Relaxed structures: Fm-3m Al(111) on I41/amd SrCu2O2(100)

8 cells of Al(111) on 1 of SrCu2O2(100), with [10-1] along [010]; the film is strained by +0.9% and −3.7% in the plane and +1.4% along its normal. The learned potential PET-MAD placed the film on the substrate, for up to three pairs of terminations. DFT then relaxed up to 6 Å on each side of the interface, with the rest of the substrate held and the rest of the film rigid, and the same atoms of each slab alone.

The interface (Al48Cu28O28Sr14), relaxed in r2SCAN+rVV10:
118
Lattice="5.4182 0 0 0 9.8326 0 0 0 44.8" pbc="T T F"
Cu 5.415 0.547 6.638
O 5.417 2.386 7.095
Sr 2.707 2.336 7.221
O 2.704 4.696 7.232
Sr 0.001 4.889 7.197
Cu 1.364 8.477 7.163
Cu 4.051 8.473 7.166
O 0 7.284 7.34
O 2.708 9.695 7.343
Cu 2.71 5.971 8.51
Cu 0 1.541 8.805
O 2.712 7.276 9.832
O 5.416 0.026 9.94
O 2.71 2.389 9.896
Cu 1.355 3.643 9.888
Cu 4.063 3.644 9.889
O 0 4.889 9.925
Sr 5.417 7.349 9.888
Sr 2.709 9.758 9.913
Cu 2.71 6.097 11.232
Cu 0.001 1.19 11.33
O 2.709 0.013 12.627
O 0 2.471 12.627
Sr 2.709 2.458 12.627
Sr 0 4.916 12.627
O 2.709 4.903 12.627
O 0 7.361 12.627
Cu 1.355 8.604 12.627
Cu 4.064 8.604 12.627
Cu 0 1.229 13.982
Cu 2.709 6.145 13.982
Sr 2.709 0 15.337
O 2.709 2.445 15.337
Cu 1.355 3.687 15.337
Cu 4.064 3.687 15.337
O 0 4.929 15.337
Sr 0 7.374 15.337
O 2.709 7.388 15.337
O 0 9.819 15.337
Cu 0 1.229 16.691
Cu 2.709 6.145 16.691
O 2.709 0.013 18.046
O 0 2.471 18.046
Sr 2.709 2.458 18.046
Sr 0 4.916 18.046
O 2.709 4.903 18.046
O 0 7.361 18.046
Cu 1.355 8.604 18.046
Cu 4.064 8.604 18.046
Cu 5.41 1.273 19.447
Cu 2.718 6.115 19.434
O 2.697 2.503 20.701
Cu 1.352 3.744 20.691
Cu 4.057 3.722 20.68
O 5.405 4.956 20.694
Sr 5.399 7.461 20.693
O 5.406 0.076 20.84
O 2.757 7.376 20.765
Sr 2.69 9.826 20.87
Cu 5.413 1.303 22.197
Cu 2.631 6.324 22.262
O 0.509 7.251 23.014
O 2.863 0.328 23.249
Sr 2.676 2.686 23.292
Sr 5.293 5.001 23.275
O 0.053 2.648 23.421
O 2.715 5.189 23.739
Al 0.49 7.916 24.575
Cu 4.237 9.83 24.555
Cu 1.714 0.135 24.786
Cu 0.003 2.104 25.304
Al 2.615 5.77 25.408
Al 3.075 8.273 26.177
Al 3.027 1.296 26.554
Al 5.356 6.225 26.567
Al 0.171 9.764 26.601
Al 1.417 3.662 26.652
Al 4.133 3.776 26.652
Al 1.461 5.374 28.841
Al 0.108 7.838 28.781
Al 2.81 7.79 28.841
Al 1.486 0.435 28.931
Al 4.179 0.425 28.917
Al 0.109 2.882 28.923
Al 2.819 2.894 28.885
Al 4.155 5.36 28.908
Al 1.461 2.061 31.227
Al 4.17 2.061 31.227
Al 0.106 4.519 31.227
Al 2.815 4.519 31.227
Al 1.461 6.977 31.227
Al 4.17 6.977 31.227
Al 0.106 9.435 31.227
Al 2.815 9.435 31.227
Al 0.106 1.241 33.556
Al 2.815 1.241 33.556
Al 1.461 3.7 33.556
Al 4.17 3.7 33.556
Al 0.106 6.158 33.556
Al 2.815 6.158 33.556
Al 1.461 8.616 33.556
Al 4.17 8.616 33.556
Al 1.466 0.389 35.877
Al 4.175 0.389 35.877
Al 0.111 2.847 35.877
Al 2.82 2.847 35.877
Al 1.466 5.306 35.877
Al 4.175 5.306 35.877
Al 0.111 7.764 35.877
Al 2.82 7.764 35.877
Al 1.465 2.004 38.218
Al 4.174 2.004 38.218
Al 0.111 4.462 38.218
Al 2.82 4.462 38.218
Al 1.465 6.92 38.218
Al 4.174 6.92 38.218
Al 0.111 9.378 38.218
Al 2.82 9.378 38.218

The strained slab of Fm-3m Al(111) alone (Al48), relaxed in r2SCAN+rVV10:
48
Lattice="5.4182 0 0 0 9.8326 0 0 0 25.6" pbc="T T F"
Al 0.094 1.357 6.986
Al 2.803 1.358 6.986
Al 1.449 3.816 6.985
Al 4.158 3.816 6.986
Al 0.095 6.274 6.986
Al 2.804 6.274 6.985
Al 1.449 8.732 6.986
Al 4.158 8.732 6.986
Al 1.448 0.498 9.334
Al 4.157 0.498 9.334
Al 0.093 2.957 9.334
Al 2.802 2.957 9.334
Al 1.448 5.415 9.334
Al 4.157 5.415 9.334
Al 0.093 7.873 9.334
Al 2.802 7.873 9.334
Al 1.446 2.116 11.636
Al 4.156 2.116 11.636
Al 0.092 4.574 11.636
Al 2.801 4.574 11.636
Al 1.446 7.032 11.636
Al 4.156 7.032 11.636
Al 0.092 9.49 11.636
Al 2.801 9.49 11.636
Al 0.092 1.296 13.964
Al 2.801 1.296 13.964
Al 1.446 3.755 13.964
Al 4.156 3.755 13.964
Al 0.092 6.213 13.964
Al 2.801 6.213 13.964
Al 1.446 8.671 13.964
Al 4.156 8.671 13.964
Al 1.451 0.444 16.285
Al 4.16 0.444 16.285
Al 0.097 2.902 16.285
Al 2.806 2.902 16.285
Al 1.451 5.361 16.285
Al 4.16 5.361 16.285
Al 0.097 7.819 16.285
Al 2.806 7.819 16.285
Al 1.451 2.059 18.626
Al 4.16 2.059 18.626
Al 0.096 4.517 18.626
Al 2.805 4.517 18.626
Al 1.451 6.975 18.626
Al 4.16 6.975 18.626
Al 0.096 9.433 18.626
Al 2.805 9.433 18.626
